Relaxed surfaces of Sn4O7 (P42/m)

Miller indices refer to the conventional cell with roughly a = 13.6 Å, c = 3.2 Å. A slab's termination, or an adsorbate's site, needn't be the most stable one. Unless it was free, the lattice is the bulk crystal's, which may come from another functional.

A (100) slab (28 O and 16 Sn atoms), relaxed in r2SCAN:
44
Lattice="3.212 0 0 0 13.5312 0 0 0 27.059" pbc="T T F"
O 0 5.079 7.09
Sn 1.606 5.06 8.26
O 1.606 7.209 8.335
O 1.606 9.717 8.31
Sn 0 1.704 8.416
Sn 1.606 11.868 8.437
O 1.606 2.993 8.488
Sn 0 8.422 8.662
O 0 5.189 9.701
O 0 11.741 9.782
O 0 1.646 10.531
O 0 8.482 10.645
Sn 0 5.082 11.707
Sn 1.606 1.696 11.829
O 1.606 3.763 11.79
O 1.606 13.137 11.806
O 1.606 6.41 11.855
O 1.606 10.509 11.884
Sn 0 11.828 11.859
Sn 1.606 8.451 12.003
O 0 1.676 13.145
O 0 8.469 13.261
O 0 5.062 13.798
O 0 11.855 13.914
Sn 1.606 5.08 15.056
Sn 0 1.703 15.2
O 1.606 3.022 15.175
O 1.606 7.121 15.204
Sn 1.606 11.835 15.23
O 1.606 0.395 15.253
O 1.606 9.768 15.269
Sn 0 8.449 15.352
O 0 5.049 16.414
O 0 11.885 16.528
O 0 1.79 17.277
O 0 8.342 17.358
Sn 0 5.109 18.397
Sn 1.606 1.664 18.622
O 1.606 10.539 18.571
Sn 0 11.827 18.643
O 1.606 3.814 18.749
O 1.606 6.322 18.724
Sn 1.606 8.471 18.799
O 0 8.452 19.969
